Relaxed structures from a DFT study of Cl substituting for Si at the (011) twin boundary in C54 TiSi2

They can include metastable forms and reference structures, such as a clean host or a free molecule. Learned potentials proposed many of the starting structures, and made any amorphous part.

A periodic cell (1 Cl, 127 Si and 64 Ti atoms), relaxed in r2SCAN with the first 40 atoms held:
192
Lattice="9.5577 5.9227 0 -9.5577 5.9227 0 0 0 23.9105" pbc="T T T"
Ti -0.637 1.711 0
Ti -4.143 4.672 0
Ti 0.637 4.673 0
Ti 5.416 4.672 0
Ti -5.416 7.634 0
Ti -0.637 7.634 0
Ti 4.142 7.634 0
Ti 0.637 10.595 0
Si -3 2.649 1.154
Si 1.779 2.649 1.154
Si -6.558 5.611 1.154
Si -1.779 5.611 1.154
Si 3 5.611 1.154
Si 7.779 5.611 1.154
Si -3 8.572 1.154
Si 1.779 8.572 1.154
Si 0.604 0.649 1.992
Si -5.383 3.61 1.992
Si -0.604 3.61 1.992
Si 4.175 3.611 1.992
Si -4.175 6.572 1.992
Si 0.604 6.572 1.992
Si 5.383 6.572 1.992
Si -0.604 9.533 1.992
Si 0.604 0.649 21.918
Si -5.383 3.61 21.918
Si -0.604 3.61 21.918
Si 4.175 3.611 21.918
Si -4.175 6.572 21.918
Si 0.604 6.572 21.918
Si 5.383 6.572 21.918
Si -0.604 9.533 21.918
Si -3 2.649 22.756
Si 1.779 2.649 22.756
Si -6.558 5.611 22.756
Si -1.779 5.611 22.756
Si 3 5.611 22.756
Si 7.779 5.611 22.756
Si -3 8.572 22.756
Si 1.779 8.572 22.756
Ti -1.776 1.572 3.024
Ti -2.999 4.533 3.025
Ti 1.776 4.534 3.026
Ti 6.559 4.535 3.032
Ti -6.557 7.498 3.026
Ti -1.781 7.497 3.03
Ti 3.001 7.497 3.025
Ti 1.779 10.459 3.024
Si 0.587 2.5 3.974
Si -5.369 5.47 3.978
Si -0.593 5.462 3.971
Si 4.187 5.471 3.976
Si -4.19 8.423 3.975
Si 0.583 8.441 3.977
Si 5.372 8.429 3.972
Si -0.586 11.384 3.975
Si -1.783 3.513 5.021
Si 2.991 3.514 5.016
Si -7.769 6.477 5.016
Si -2.988 6.478 5.028
Si 1.771 6.488 4.995
Si 6.573 6.482 5.02
Si -1.783 9.444 5.03
Si 2.993 9.446 5.013
Ti -0.592 1.466 5.981
Ti -4.179 4.423 5.968
Ti 0.596 4.437 5.969
Ti 5.386 4.446 5.955
Ti -5.374 7.403 5.985
Ti -0.595 7.4 5.972
Ti 4.191 7.413 5.97
Ti 0.592 10.363 5.987
Si -2.985 2.382 6.926
Si 1.779 2.373 6.925
Si -6.572 5.354 6.923
Si -1.774 5.351 6.919
Si 2.957 5.423 6.898
Si -2.989 8.299 6.922
Si 1.802 8.336 6.921
Si 7.759 5.339 6.952
Si 4.058 3.507 7.816
Si -4.18 6.271 7.883
Si 0.617 6.396 7.938
Si 0.594 0.435 7.964
Si -5.368 3.419 7.983
Si -0.589 3.393 7.958
Si 5.372 6.361 7.979
Si -0.594 9.305 7.983
Ti -1.78 1.381 8.935
Ti -2.991 4.324 8.907
Ti 1.783 4.343 8.899
Ti 3.004 7.3 8.924
Ti 1.789 10.268 8.928
Ti 6.525 4.281 8.962
Ti -6.499 7.34 8.958
Ti -1.817 7.302 8.987
Si -0.466 5.239 9.848
Si 0.599 2.301 9.953
Si -5.358 5.23 9.969
Si 4.16 5.26 9.954
Si 0.639 8.212 9.96
Si 5.383 8.212 9.966
Si -0.557 11.242 9.956
Cl -4.11 8.155 10.101
Si -1.792 3.249 10.815
Si -7.758 6.245 10.801
Si 1.81 6.229 10.819
Si 6.558 6.208 10.801
Si 3 9.185 10.81
Si -1.597 9.271 10.829
Si 2.863 3.319 10.87
Si -2.521 5.784 10.93
Ti 5.407 4.183 11.947
Ti -0.635 1.245 11.96
Ti -4.155 4.179 11.985
Ti 0.616 4.214 11.972
Ti -5.435 7.187 11.973
Ti -0.613 7.166 11.965
Ti 4.146 7.16 11.963
Ti 0.649 10.14 11.957
Si -1.783 3.254 13.131
Si 2.986 3.269 13.14
Si -7.786 6.237 13.113
Si -3.063 6.235 13.128
Si 1.772 6.224 13.126
Si 6.555 6.226 13.107
Si -1.78 9.186 13.118
Si 2.999 9.184 13.117
Si 4.179 5.267 13.95
Si 0.595 2.308 13.965
Si -5.405 5.262 13.959
Si -0.614 5.263 13.975
Si -4.188 8.237 13.97
Si 0.604 8.232 13.965
Si 5.377 8.215 13.965
Si -0.607 11.188 13.956
Ti -1.783 1.375 14.992
Ti -3.009 4.34 14.991
Ti 1.772 4.345 14.998
Ti 6.555 4.342 14.986
Ti -6.561 7.307 14.984
Ti -1.787 7.302 14.982
Ti 2.998 7.302 14.989
Ti 1.775 10.265 14.99
Si 0.587 0.447 15.94
Si -5.376 3.408 15.942
Si -0.597 3.408 15.945
Si 4.183 3.412 15.947
Si -4.193 6.371 15.941
Si 0.585 6.372 15.944
Si 5.365 6.369 15.942
Si -0.594 9.329 15.943
Si -2.995 2.397 16.985
Si 1.785 2.397 16.985
Si -6.571 5.357 16.985
Si -1.791 5.358 16.983
Si 2.988 5.359 16.988
Si 7.768 5.356 16.983
Si -2.992 8.319 16.983
Si 1.785 8.32 16.985
Ti -0.598 1.474 17.937
Ti -4.186 4.441 17.934
Ti 0.595 4.441 17.936
Ti 5.374 4.44 17.935
Ti -5.376 7.397 17.938
Ti -0.599 7.397 17.94
Ti 4.181 7.398 17.94
Ti 0.594 10.363 17.935
Si -1.788 3.517 18.892
Si 2.991 3.517 18.892
Si -7.772 6.48 18.891
Si -2.993 6.481 18.89
Si 1.785 6.481 18.892
Si 6.566 6.479 18.89
Si -1.788 9.44 18.892
Si 2.99 9.441 18.892
Si 0.589 2.506 19.933
Si -5.369 5.467 19.933
Si -0.591 5.466 19.934
Si 4.189 5.467 19.934
Si -4.19 8.429 19.933
Si 0.589 8.43 19.933
Si 5.369 8.429 19.933
Si -0.591 11.389 19.934
Ti -1.778 1.574 20.884
Ti -3.001 4.533 20.886
Ti 1.778 4.533 20.886
Ti 6.557 4.533 20.886
Ti -6.557 7.497 20.884
Ti -1.779 7.497 20.883
Ti 3.001 7.497 20.883
Ti 1.778 10.456 20.886

A periodic cell (1 Cl, 127 Si and 64 Ti atoms), relaxed in r2SCAN with the first 40 atoms held:
192
Lattice="9.5577 5.9227 0 -9.5577 5.9227 0 0 0 23.9105" pbc="T T T"
Ti -0.637 1.711 0
Ti -4.143 4.672 0
Ti 0.637 4.673 0
Ti 5.416 4.672 0
Ti -5.416 7.634 0
Ti -0.637 7.634 0
Ti 4.142 7.634 0
Ti 0.637 10.595 0
Si -3 2.649 1.154
Si 1.779 2.649 1.154
Si -6.558 5.611 1.154
Si -1.779 5.611 1.154
Si 3 5.611 1.154
Si 7.779 5.611 1.154
Si -3 8.572 1.154
Si 1.779 8.572 1.154
Si 0.604 0.649 1.992
Si -5.383 3.61 1.992
Si -0.604 3.61 1.992
Si 4.175 3.611 1.992
Si -4.175 6.572 1.992
Si 0.604 6.572 1.992
Si 5.383 6.572 1.992
Si -0.604 9.533 1.992
Si 0.604 0.649 21.918
Si -5.383 3.61 21.918
Si -0.604 3.61 21.918
Si 4.175 3.611 21.918
Si -4.175 6.572 21.918
Si 0.604 6.572 21.918
Si 5.383 6.572 21.918
Si -0.604 9.533 21.918
Si -3 2.649 22.756
Si 1.779 2.649 22.756
Si -6.558 5.611 22.756
Si -1.779 5.611 22.756
Si 3 5.611 22.756
Si 7.779 5.611 22.756
Si -3 8.572 22.756
Si 1.779 8.572 22.756
Ti -1.778 1.574 3.027
Ti -3.001 4.535 3.027
Ti 1.778 4.538 3.026
Ti 6.558 4.534 3.028
Ti -6.556 7.497 3.026
Ti -1.778 7.498 3.026
Ti 3 7.496 3.027
Ti 1.777 10.456 3.026
Si 0.59 2.51 3.976
Si -5.369 5.465 3.975
Si -0.59 5.467 3.976
Si 4.192 5.471 3.98
Si -4.189 8.428 3.976
Si 0.587 8.429 3.98
Si 5.367 8.427 3.978
Si -0.59 11.385 3.975
Si -1.789 3.522 5.019
Si 2.998 3.521 5.009
Si -7.773 6.478 5.014
Si -2.99 6.481 5.02
Si 1.786 6.481 5.017
Si 6.565 6.477 5.021
Si -1.79 9.444 5.027
Si 2.99 9.437 5.02
Ti -0.601 1.481 5.964
Ti -4.185 4.438 5.974
Ti 0.597 4.443 5.977
Ti 5.382 4.435 5.976
Ti -5.375 7.4 5.971
Ti -0.6 7.401 5.981
Ti 4.186 7.397 5.979
Ti 0.59 10.36 5.984
Si -2.996 2.394 6.923
Si 1.803 2.417 6.913
Si -6.568 5.357 6.92
Si -1.788 5.355 6.921
Si 2.988 5.365 6.928
Si 7.761 5.358 6.942
Si -2.985 8.318 6.935
Si 1.785 8.316 6.927
Si 0.629 0.467 7.909
Si -5.379 3.407 7.963
Si -0.588 3.408 7.965
Si 4.181 3.422 7.955
Si 5.374 6.349 7.982
Si -4.184 6.359 7.96
Si 0.582 6.37 7.97
Si -0.594 9.352 8.001
Ti -1.786 1.398 8.915
Ti -3 4.333 8.914
Ti 1.78 4.337 8.917
Ti -6.552 7.308 8.91
Ti -1.783 7.32 8.949
Ti 2.993 7.302 8.928
Ti 1.781 10.276 8.927
Ti 6.588 4.32 8.993
Si -4.272 8.172 9.89
Si 0.677 8.179 9.948
Si -0.446 11.347 9.85
Si 0.607 2.301 9.957
Si -5.381 5.262 9.954
Si -0.609 5.267 9.953
Si 4.174 5.262 9.963
Si 5.358 8.247 9.953
Si -1.786 3.269 10.797
Si 2.988 3.265 10.803
Si -7.73 6.243 10.815
Si -3.014 6.183 10.793
Si 1.807 6.19 10.798
Si 6.519 6.301 10.812
Si 3.003 9.197 10.805
Cl -1.907 9.231 11.094
Ti -0.635 1.242 11.941
Ti 0.624 4.192 11.943
Ti 5.408 4.203 11.928
Ti 0.605 10.121 11.946
Ti -4.152 4.205 11.961
Ti -5.414 7.164 11.964
Ti -0.645 7.187 11.953
Ti 4.149 7.165 11.956
Si -1.786 3.266 13.103
Si 3.007 3.271 13.106
Si -7.766 6.231 13.107
Si -2.998 6.226 13.102
Si 1.829 6.17 13.091
Si 6.561 6.222 13.11
Si 3.018 9.201 13.109
Si -1.414 9.192 13.506
Si 0.599 2.309 13.944
Si -0.598 5.257 13.935
Si -4.147 8.242 13.941
Si -0.556 11.329 13.941
Si -5.381 5.271 13.957
Si 4.194 5.26 13.951
Si 0.722 8.13 13.964
Si 5.383 8.225 13.953
Ti -1.79 1.4 14.993
Ti -2.999 4.344 14.984
Ti 1.781 4.334 14.987
Ti 6.548 4.354 14.997
Ti -1.783 7.248 15.024
Ti -6.558 7.31 14.979
Ti 3.004 7.297 14.979
Ti 1.773 10.263 14.979
Si -5.369 3.408 15.936
Si -0.588 3.41 15.942
Si 4.191 3.408 15.937
Si -4.2 6.367 15.937
Si 0.598 6.358 15.947
Si 5.366 6.381 15.942
Si 0.594 0.45 15.955
Si -0.61 9.311 15.972
Si -2.993 2.402 16.991
Si 1.79 2.4 16.983
Si -1.793 5.341 16.997
Si -6.57 5.355 16.976
Si 2.994 5.352 16.984
Si 7.764 5.365 16.981
Si -3.006 8.315 16.991
Si 1.799 8.313 16.99
Ti -0.597 1.475 17.939
Ti -4.187 4.44 17.936
Ti 0.596 4.437 17.936
Ti 5.374 4.442 17.933
Ti -5.379 7.394 17.938
Ti -0.598 7.396 17.929
Ti 4.181 7.398 17.941
Ti 0.595 10.363 17.924
Si -1.788 3.514 18.899
Si 2.992 3.516 18.891
Si -7.772 6.479 18.888
Si -2.995 6.478 18.892
Si 1.788 6.476 18.891
Si 6.563 6.482 18.892
Si -1.789 9.441 18.889
Si 2.992 9.442 18.892
Si 0.59 2.503 19.935
Si -5.369 5.467 19.935
Si -0.592 5.466 19.933
Si 4.19 5.467 19.934
Si -4.191 8.43 19.933
Si 0.588 8.427 19.93
Si 5.367 8.429 19.935
Si -0.588 11.386 19.932
Ti -1.778 1.573 20.884
Ti -3.001 4.533 20.888
Ti 1.778 4.534 20.884
Ti 6.558 4.533 20.885
Ti -6.558 7.497 20.882
Ti -1.779 7.497 20.882
Ti 3 7.497 20.883
Ti 1.778 10.455 20.886

A slab (1 Cl, 127 Si and 64 Ti atoms), relaxed in r2SCAN with the first 40 atoms held:
192
Lattice="9.5577 5.9227 0 -9.5577 5.9227 0 0 0 36.36" pbc="T T F"
Si 0.636 0.672 14.702
Si -5.349 3.63 14.705
Si -0.57 3.63 14.705
Si 4.209 3.63 14.705
Si -4.143 6.595 14.702
Si 0.636 6.595 14.702
Si 5.415 6.595 14.702
Si -0.57 9.553 14.705
Si -2.964 2.669 15.547
Si 1.815 2.669 15.547
Si -6.527 5.633 15.548
Si -1.748 5.633 15.548
Si 3.031 5.633 15.548
Si 7.81 5.633 15.548
Si -2.964 8.592 15.547
Si 1.815 8.592 15.547
Ti -0.604 1.732 16.701
Ti -4.108 4.691 16.7
Ti 0.671 4.692 16.7
Ti 5.45 4.691 16.7
Ti -5.383 7.656 16.701
Ti -0.604 7.655 16.701
Ti 4.175 7.655 16.701
Ti 0.671 10.614 16.7
Si -2.963 2.673 17.856
Si 1.816 2.673 17.856
Si -6.526 5.635 17.856
Si -1.747 5.635 17.856
Si 3.032 5.635 17.856
Si 7.811 5.635 17.856
Si -2.963 8.596 17.856
Si 1.816 8.596 17.856
Si 0.637 0.671 18.694
Si -5.348 3.632 18.695
Si -0.569 3.632 18.695
Si 4.21 3.632 18.695
Si -4.142 6.594 18.694
Si 0.637 6.594 18.694
Si 5.416 6.594 18.694
Si -0.569 9.555 18.695
Cl -6.856 5.669 5.93
Si -0.28 3.189 6.519
Si -0.223 9.009 6.545
Si -4.488 8.468 6.746
Si 4.181 4.956 6.944
Si -0.678 5.447 6.858
Si 5.274 8.118 6.864
Si -0.727 11.27 6.944
Ti -2.874 4.238 7.748
Ti -6.484 7.21 7.748
Ti 1.738 10.326 7.734
Ti -1.83 1.478 7.752
Ti 6.616 4.259 7.771
Ti 1.759 4.357 7.798
Ti 3.03 7.265 7.771
Ti -1.877 7.384 7.76
Si 5.424 6.386 8.579
Si -5.337 3.442 8.662
Si -4.135 6.327 8.696
Si 0.616 6.378 8.739
Si 0.61 0.452 8.771
Si 4.179 3.362 8.814
Si -0.597 9.303 8.848
Si -0.566 3.402 8.853
Si 1.823 2.426 9.689
Si -6.514 5.355 9.703
Si -1.75 5.388 9.716
Si 3.03 5.389 9.743
Si 7.812 5.393 9.717
Si 1.814 8.361 9.693
Si -2.966 2.421 9.774
Si -2.995 8.327 9.774
Ti -0.569 1.485 10.736
Ti -4.152 4.455 10.711
Ti 0.65 4.476 10.724
Ti 5.415 4.462 10.737
Ti -5.349 7.395 10.714
Ti -0.575 7.405 10.732
Ti 4.218 7.421 10.675
Ti 0.639 10.39 10.722
Si -1.759 3.535 11.685
Si 3.019 3.512 11.686
Si -7.727 6.501 11.669
Si -2.958 6.489 11.682
Si 1.834 6.519 11.665
Si 6.6 6.499 11.681
Si -1.763 9.448 11.692
Si 3.017 9.454 11.664
Si 0.627 2.519 12.722
Si -5.335 5.471 12.724
Si -0.552 5.48 12.727
Si 4.22 5.485 12.717
Si -4.158 8.435 12.723
Si 0.626 8.446 12.718
Si 5.398 8.444 12.706
Si -0.559 11.405 12.723
Ti -1.747 1.595 13.671
Ti -2.966 4.553 13.675
Ti 1.815 4.555 13.671
Ti 6.59 4.555 13.67
Ti -6.526 7.512 13.671
Ti -1.745 7.515 13.671
Ti 3.033 7.514 13.673
Ti 1.816 10.476 13.666
Ti -1.744 1.595 19.73
Ti -2.966 4.557 19.727
Ti 1.813 4.556 19.727
Ti 6.591 4.556 19.727
Ti -6.523 7.518 19.729
Ti -1.744 7.518 19.729
Ti 3.034 7.518 19.73
Ti 1.813 10.479 19.728
Si 0.624 2.529 20.683
Si -5.334 5.488 20.681
Si -0.555 5.488 20.682
Si 4.223 5.488 20.681
Si -4.155 8.452 20.684
Si 0.624 8.452 20.683
Si 5.403 8.452 20.683
Si -0.556 11.411 20.682
Si -1.756 3.541 21.725
Si 3.023 3.54 21.724
Si -7.737 6.497 21.722
Si -2.958 6.497 21.721
Si 1.821 6.497 21.721
Si 6.6 6.497 21.721
Si -1.756 9.463 21.725
Si 3.023 9.464 21.725
Ti -0.562 1.498 22.678
Ti -4.153 4.46 22.68
Ti 0.626 4.46 22.681
Ti 5.405 4.46 22.681
Ti -5.341 7.421 22.679
Ti -0.562 7.42 22.678
Ti 4.217 7.421 22.678
Ti 0.626 10.383 22.681
Si -2.954 2.422 23.635
Si 1.825 2.422 23.634
Si -6.539 5.382 23.639
Si -1.76 5.382 23.639
Si 3.019 5.382 23.639
Si 7.798 5.382 23.639
Si -2.954 8.345 23.635
Si 1.825 8.345 23.634
Si 0.633 0.457 24.667
Si -5.335 3.437 24.684
Si -0.557 3.437 24.684
Si 4.222 3.437 24.684
Si -4.145 6.379 24.667
Si 0.633 6.379 24.667
Si 5.412 6.379 24.667
Si -0.557 9.36 24.684
Ti -1.743 1.41 25.631
Ti -6.522 7.332 25.63
Ti -1.743 7.332 25.631
Ti 3.036 7.332 25.63
Ti -2.955 4.34 25.655
Ti 1.823 4.34 25.654
Ti 6.602 4.339 25.654
Ti 1.824 10.262 25.654
Si 0.664 2.294 26.633
Si -5.355 5.305 26.633
Si -0.576 5.305 26.632
Si 4.203 5.305 26.632
Si -4.114 8.217 26.633
Si 0.664 8.217 26.633
Si 5.444 8.217 26.633
Si -0.576 11.227 26.633
Si -7.723 6.259 27.54
Si -2.944 6.259 27.54
Si 1.834 6.259 27.54
Si 6.613 6.259 27.54
Si -1.721 3.275 27.624
Si 3.058 3.275 27.624
Si -1.721 9.198 27.624
Si 3.058 9.198 27.624
Ti -0.564 1.225 28.611
Ti -4.158 4.274 28.557
Ti 0.621 4.274 28.557
Ti 5.399 4.274 28.557
Ti -5.343 7.148 28.611
Ti -0.564 7.148 28.611
Ti 4.215 7.148 28.611
Ti 0.621 10.197 28.557
Si -3.042 2.277 29.452
Si 1.737 2.277 29.452
Si -3.042 8.2 29.452
Si 1.737 8.2 29.451
Si -7.384 5.939 29.86
Si -2.605 5.939 29.86
Si 2.174 5.939 29.86
Si 6.953 5.939 29.86

A slab (128 Si and 64 Ti atoms), relaxed in r2SCAN with the first 40 atoms held:
192
Lattice="9.5577 5.9227 0 -9.5577 5.9227 0 0 0 36.36" pbc="T T F"
Si 0.636 0.672 14.702
Si -5.349 3.63 14.705
Si -0.57 3.63 14.705
Si 4.209 3.63 14.705
Si -4.143 6.595 14.702
Si 0.636 6.595 14.702
Si 5.415 6.595 14.702
Si -0.57 9.553 14.705
Si -2.964 2.669 15.547
Si 1.815 2.669 15.547
Si -6.527 5.633 15.548
Si -1.748 5.633 15.548
Si 3.031 5.633 15.548
Si 7.81 5.633 15.548
Si -2.964 8.592 15.547
Si 1.815 8.592 15.547
Ti -0.604 1.732 16.701
Ti -4.108 4.691 16.7
Ti 0.671 4.692 16.7
Ti 5.45 4.691 16.7
Ti -5.383 7.656 16.701
Ti -0.604 7.655 16.701
Ti 4.175 7.655 16.701
Ti 0.671 10.614 16.7
Si -2.963 2.673 17.856
Si 1.816 2.673 17.856
Si -6.526 5.635 17.856
Si -1.747 5.635 17.856
Si 3.032 5.635 17.856
Si 7.811 5.635 17.856
Si -2.963 8.596 17.856
Si 1.816 8.596 17.856
Si 0.637 0.671 18.694
Si -5.348 3.632 18.695
Si -0.569 3.632 18.695
Si 4.21 3.632 18.695
Si -4.142 6.594 18.694
Si 0.637 6.594 18.694
Si 5.416 6.594 18.694
Si -0.569 9.555 18.695
Si -0.195 3.082 6.529
Si -0.176 9.03 6.5
Si 4.064 3.75 6.574
Si -4.153 7.724 6.674
Si -5.217 5.328 6.841
Si -0.617 5.356 6.912
Si 5.254 8.112 6.863
Si -0.722 11.271 6.883
Ti 6.581 4.197 7.706
Ti -2.94 4.283 7.716
Ti -1.82 1.446 7.75
Ti 1.768 4.287 7.816
Ti -6.515 7.348 7.792
Ti 3.068 7.271 7.801
Ti -1.81 7.36 7.758
Ti 1.797 10.301 7.766
Si 0.635 0.447 8.719
Si -5.346 3.432 8.671
Si -4.114 6.359 8.744
Si 0.656 6.354 8.741
Si 5.481 6.392 8.673
Si -0.584 3.387 8.838
Si -0.559 9.319 8.81
Si 4.172 3.427 8.883
Si 1.789 2.426 9.747
Si -6.52 5.388 9.731
Si -1.743 5.373 9.716
Si 3.022 5.39 9.738
Si 7.821 5.371 9.682
Si 1.819 8.367 9.689
Si -2.97 2.42 9.754
Si -2.954 8.346 9.779
Ti -0.565 1.473 10.723
Ti -4.149 4.445 10.724
Ti 0.632 4.475 10.731
Ti 5.432 4.476 10.72
Ti -5.345 7.416 10.713
Ti -0.57 7.403 10.714
Ti 4.213 7.422 10.697
Ti 0.643 10.399 10.708
Si -1.757 3.526 11.688
Si 3.014 3.52 11.692
Si -7.726 6.499 11.676
Si -2.957 6.479 11.684
Si 1.824 6.511 11.671
Si 6.616 6.497 11.677
Si -1.749 9.455 11.691
Si 3.015 9.454 11.67
Si 0.625 2.517 12.725
Si -5.336 5.475 12.721
Si -0.563 5.478 12.726
Si 4.223 5.482 12.717
Si -4.154 8.436 12.721
Si 0.618 8.447 12.718
Si 5.403 8.435 12.717
Si -0.552 11.402 12.72
Ti -1.743 1.594 13.672
Ti -2.968 4.548 13.675
Ti 1.813 4.556 13.672
Ti 6.591 4.556 13.67
Ti -6.525 7.513 13.673
Ti -1.748 7.517 13.671
Ti 3.031 7.515 13.665
Ti 1.814 10.474 13.674
Ti -1.744 1.596 19.729
Ti -2.967 4.557 19.727
Ti 1.812 4.557 19.727
Ti 6.591 4.557 19.727
Ti -6.523 7.518 19.73
Ti -1.744 7.518 19.729
Ti 3.035 7.518 19.729
Ti 1.813 10.48 19.728
Si 0.624 2.53 20.683
Si -5.334 5.488 20.682
Si -0.555 5.488 20.682
Si 4.224 5.488 20.682
Si -4.155 8.453 20.684
Si 0.624 8.452 20.683
Si 5.402 8.452 20.684
Si -0.555 11.411 20.682
Si -1.756 3.542 21.725
Si 3.023 3.542 21.725
Si -7.737 6.498 21.722
Si -2.958 6.498 21.721
Si 1.821 6.498 21.721
Si 6.6 6.497 21.721
Si -1.756 9.464 21.725
Si 3.023 9.464 21.725
Ti -0.562 1.499 22.678
Ti -4.153 4.461 22.681
Ti 0.626 4.461 22.681
Ti 5.405 4.461 22.681
Ti -5.341 7.422 22.679
Ti -0.562 7.422 22.678
Ti 4.217 7.421 22.679
Ti 0.626 10.384 22.681
Si -2.954 2.424 23.635
Si 1.825 2.423 23.635
Si -6.539 5.383 23.64
Si -1.76 5.384 23.64
Si 3.019 5.383 23.64
Si 7.798 5.384 23.64
Si -2.954 8.346 23.635
Si 1.825 8.346 23.635
Si 0.633 0.458 24.668
Si -5.336 3.438 24.684
Si -0.557 3.439 24.685
Si 4.222 3.439 24.685
Si -4.145 6.381 24.668
Si 0.633 6.381 24.668
Si 5.412 6.381 24.668
Si -0.557 9.361 24.684
Ti -1.743 1.411 25.631
Ti -6.522 7.334 25.631
Ti -1.743 7.334 25.631
Ti 3.036 7.334 25.631
Ti -2.955 4.341 25.655
Ti 1.823 4.341 25.655
Ti 6.603 4.341 25.655
Ti 1.823 10.264 25.655
Si 0.664 2.296 26.634
Si -5.355 5.307 26.633
Si -0.576 5.307 26.633
Si 4.202 5.307 26.633
Si -4.114 8.219 26.634
Si 0.664 8.219 26.634
Si 5.444 8.219 26.634
Si -0.576 11.23 26.633
Si -7.723 6.261 27.54
Si -2.944 6.261 27.541
Si 1.834 6.261 27.541
Si 6.613 6.261 27.541
Si -1.722 3.277 27.625
Si 3.058 3.277 27.624
Si -1.721 9.2 27.625
Si 3.057 9.2 27.624
Ti -0.564 1.227 28.612
Ti -4.159 4.276 28.558
Ti 0.62 4.276 28.558
Ti 5.4 4.276 28.558
Ti 4.215 7.15 28.612
Ti -5.343 7.15 28.611
Ti -0.564 7.15 28.612
Ti 0.621 10.199 28.557
Si -3.042 2.28 29.453
Si 1.737 2.28 29.452
Si -3.042 8.202 29.452
Si 1.738 8.203 29.453
Si -7.385 5.942 29.86
Si -2.605 5.941 29.86
Si 2.173 5.942 29.86
Si 6.952 5.942 29.861
